Relaxed structures: Cmcm ScSi(010) on Fm-3m TiN(100)

6 cells of ScSi(010) on 10 of TiN(100), with [102] along [010]; the film is strained by +3.8% and −1.5% in the plane and −0.3% along its normal. The learned potential PET-MAD placed the film on the substrate, for up to three pairs of terminations. DFT then relaxed up to 6 Å on each side of the interface, with the rest of the substrate held and the rest of the film rigid, and the same atoms of each slab alone.

The interface (60 N, 36 Sc, 36 Si and 60 Ti atoms), relaxed in r2SCAN+rVV10:
192
Lattice="-5.9858 5.9858 0 -8.9787 -5.9858 0 0 0 38.4" pbc="T T F"
N -8.977 -2.993 6.541
N -5.984 -2.993 6.541
N -11.97 0 6.541
N -8.977 0 6.541
N -5.984 0 6.541
N -2.992 0 6.541
N -8.977 2.992 6.541
N -5.984 2.993 6.541
N -2.991 2.993 6.541
N -5.984 5.985 6.541
Ti -7.482 -4.492 6.723
Ti -10.475 -1.499 6.723
Ti -7.482 -1.499 6.723
Ti -4.489 -1.499 6.723
Ti -10.475 1.494 6.723
Ti -7.482 1.494 6.723
Ti -4.489 1.494 6.723
Ti -1.496 1.494 6.723
Ti -7.482 4.487 6.723
Ti -4.489 4.487 6.723
N -7.482 -4.491 8.704
Ti -8.981 -2.995 8.724
Ti -5.988 -2.995 8.724
N -10.475 -1.498 8.704
N -7.483 -1.498 8.704
N -4.49 -1.498 8.704
Ti -11.974 -0.002 8.724
Ti -8.981 -0.002 8.724
Ti -5.988 -0.002 8.724
Ti -2.995 -0.002 8.724
Ti -0.002 -0.002 8.724
N -10.475 1.495 8.704
N -7.482 1.495 8.704
N -4.49 1.495 8.704
N -1.497 1.495 8.704
Ti -8.981 2.991 8.724
Ti -5.988 2.991 8.724
Ti -2.995 2.991 8.724
N -7.483 4.488 8.704
N -4.49 4.488 8.704
Ti -7.485 -4.49 10.804
N -8.979 -2.994 10.834
N -5.986 -2.994 10.834
Ti -10.478 -1.497 10.804
Ti -7.485 -1.497 10.804
Ti -4.492 -1.497 10.804
N -11.972 -0.001 10.834
N -8.979 -0.001 10.834
N -5.986 -0.001 10.834
N -2.993 -0.001 10.834
N 0 -0.001 10.834
Ti -10.478 1.496 10.804
Ti -7.485 1.496 10.804
Ti -4.492 1.496 10.804
Ti -1.499 1.496 10.804
N -8.979 2.992 10.834
N -5.986 2.992 10.834
N -2.993 2.992 10.834
Ti -7.485 4.489 10.804
Ti -4.492 4.489 10.804
N -10.465 -4.489 12.941
N -13.477 -1.486 12.93
N -10.474 -1.5 12.916
N -7.472 -1.51 12.918
N -4.485 -1.502 12.908
Ti -8.974 -0.022 12.934
Ti -5.981 -0.003 12.921
N -10.483 1.489 12.925
N -7.485 1.495 12.863
N -4.486 1.501 12.877
Ti -8.983 2.99 12.943
Ti -5.981 3.001 12.928
N -7.489 4.499 12.923
N -7.481 -4.494 12.96
Ti -11.975 -2.977 12.951
Ti -8.982 -2.989 12.977
Ti -5.992 -2.996 12.967
Ti -14.956 -0.001 12.965
Ti -11.969 -0.013 12.975
Ti -2.993 0.007 12.956
Ti -7.509 1.504 14.923
N -11.971 -2.975 15.036
Ti -7.422 -1.56 15.04
Ti -10.465 -1.512 15.042
Ti -4.456 -1.527 15.031
N -8.966 -0.026 15.003
N -5.971 -0.002 14.974
Ti -4.458 1.522 14.953
N -8.983 2.974 15.022
N -6.003 3.011 14.995
N -8.99 -5.971 15.129
Ti -10.428 -4.486 15.122
N -8.956 -2.999 15.095
N -5.969 -3.019 15.102
N -11.977 -0.016 15.093
N -2.99 0.032 15.051
Ti -10.509 1.476 15.078
Ti -7.523 4.533 15.063
Ti -4.541 4.538 15.077
Ti -7.479 -4.501 15.177
Ti -5.942 0.09 16.912
Ti -8.857 -0.037 16.962
N -7.461 1.466 16.995
Ti -8.945 2.875 17.019
Ti -6.084 2.936 16.957
Ti -3.064 3.027 17.009
Ti -3.09 0.1 17.077
N -4.542 1.556 17.067
Ti -5.848 -2.971 17.195
Ti -8.907 -2.88 17.17
N -10.438 -1.5 17.18
N -4.444 -1.47 17.22
N -7.349 -1.437 17.237
Ti -11.954 -0.117 17.158
N -7.443 -4.502 17.342
N -10.512 -4.411 17.287
Ti -0.107 -0.061 17.288
N -10.396 1.391 17.253
N -4.584 4.417 17.266
N -7.595 4.47 17.264
Sc -9.927 0.696 19.448
Sc -7.307 -4.531 19.522
Sc -10.716 -3.854 19.453
Sc -2.649 -1.589 19.456
Sc -6.485 -0.748 19.52
Sc -5.04 3.47 19.497
Si -7.464 1.924 19.94
Si -4.042 0.799 20.019
Si -5.088 -2.988 20.11
Si -8.655 -2.151 20.081
Si -11.935 -1.008 20.073
Si -0.441 -0.151 20.126
Si -5.782 1.373 21.638
Si -9.215 2.449 21.639
Si -6.842 -2.579 21.691
Si -10.288 -1.584 21.678
Si -13.678 -0.59 21.691
Si -2.296 0.336 21.654
Sc -9.047 -4.119 22.243
Sc -4.555 -1.102 22.203
Sc -8.059 -0.053 22.198
Sc -11.479 0.967 22.231
Sc -3.517 2.843 22.21
Sc -6.953 3.862 22.2
Sc -6.768 -2.593 24.412
Sc -10.259 -1.596 24.412
Sc -13.751 -0.598 24.412
Sc -2.278 0.4 24.412
Sc -5.77 1.397 24.412
Sc -9.262 2.395 24.412
Si -9.013 -4.089 24.972
Si -4.524 -1.096 24.972
Si -8.016 -0.098 24.972
Si -11.507 0.899 24.972
Si -3.526 2.895 24.972
Si -7.018 3.892 24.972
Si -7.267 -4.588 26.575
Si -10.759 -3.59 26.575
Si -2.778 -1.595 26.575
Si -6.27 -0.597 26.575
Si -9.762 0.4 26.575
Si -5.272 3.393 26.575
Sc -5.022 -3.092 27.134
Sc -8.514 -2.095 27.134
Sc -12.006 -1.097 27.134
Sc -0.533 -0.1 27.134
Sc -4.025 0.898 27.134
Sc -7.516 1.896 27.134
Sc -7.271 -4.588 29.305
Sc -10.763 -3.591 29.305
Sc -2.781 -1.595 29.305
Sc -6.273 -0.598 29.305
Sc -9.765 0.4 29.305
Sc -5.276 3.393 29.305
Si -5.028 -3.091 29.885
Si -8.52 -2.093 29.885
Si -12.012 -1.095 29.885
Si -0.539 -0.098 29.885
Si -4.031 0.9 29.885
Si -7.522 1.898 29.885
Si -6.772 -2.59 31.488
Si -10.264 -1.592 31.488
Si -13.756 -0.594 31.488
Si -2.283 0.403 31.488
Si -5.774 1.401 31.488
Si -9.266 2.398 31.488
Sc -9.017 -4.086 31.895
Sc -4.527 -1.093 31.895
Sc -8.019 -0.096 31.895
Sc -11.511 0.902 31.895
Sc -3.53 2.897 31.895
Sc -7.022 3.895 31.895

The strained slab of Cmcm ScSi(010) alone (36 Sc and 36 Si atoms), relaxed in r2SCAN+rVV10:
72
Lattice="-5.9858 5.9858 0 -8.9787 -5.9858 0 0 0 25.6" pbc="T T F"
Sc -7.234 -4.589 6.662
Sc -10.726 -3.591 6.662
Sc -2.745 -1.596 6.662
Sc -6.237 -0.598 6.662
Sc -9.729 0.399 6.662
Sc -5.239 3.392 6.662
Si -4.99 -3.093 7.038
Si -8.482 -2.095 7.038
Si -11.973 -1.097 7.038
Si -0.501 -0.1 7.038
Si -3.992 0.898 7.038
Si -7.484 1.896 7.038
Si -6.736 -2.594 8.685
Si -10.227 -1.597 8.685
Si -13.719 -0.599 8.685
Si -2.246 0.399 8.685
Si -5.738 1.396 8.685
Si -9.23 2.394 8.685
Sc -8.98 -4.091 9.245
Sc -4.491 -1.098 9.245
Sc -7.983 -0.1 9.245
Sc -11.474 0.897 9.245
Sc -3.493 2.893 9.245
Sc -6.985 3.89 9.245
Sc -6.734 -2.596 11.44
Sc -10.225 -1.598 11.44
Sc -13.717 -0.601 11.44
Sc -2.244 0.397 11.44
Sc -5.736 1.395 11.44
Sc -9.228 2.392 11.44
Si -8.979 -4.091 12
Si -4.49 -1.098 12
Si -7.982 -0.101 12
Si -11.473 0.897 12
Si -3.492 2.892 12
Si -6.984 3.89 12
Si -7.234 -4.59 13.603
Si -10.725 -3.593 13.603
Si -2.744 -1.598 13.603
Si -6.236 -0.6 13.603
Si -9.728 0.398 13.603
Si -5.238 3.391 13.603
Sc -4.988 -3.095 14.162
Sc -8.48 -2.098 14.162
Sc -11.972 -1.1 14.162
Sc -0.499 -0.102 14.162
Sc -3.991 0.895 14.162
Sc -7.482 1.893 14.162
Sc -7.237 -4.591 16.333
Sc -10.729 -3.593 16.333
Sc -2.748 -1.598 16.333
Sc -6.239 -0.6 16.333
Sc -9.731 0.397 16.333
Sc -5.242 3.39 16.333
Si -4.994 -3.093 16.913
Si -8.486 -2.095 16.913
Si -11.978 -1.098 16.913
Si -0.505 -0.1 16.913
Si -3.997 0.897 16.913
Si -7.488 1.895 16.913
Si -6.738 -2.592 18.516
Si -10.23 -1.595 18.516
Si -13.722 -0.597 18.516
Si -2.249 0.401 18.516
Si -5.74 1.398 18.516
Si -9.232 2.396 18.516
Sc -8.983 -4.089 18.922
Sc -4.494 -1.096 18.922
Sc -7.985 -0.098 18.922
Sc -11.477 0.9 18.922
Sc -3.496 2.895 18.922
Sc -6.988 3.892 18.922
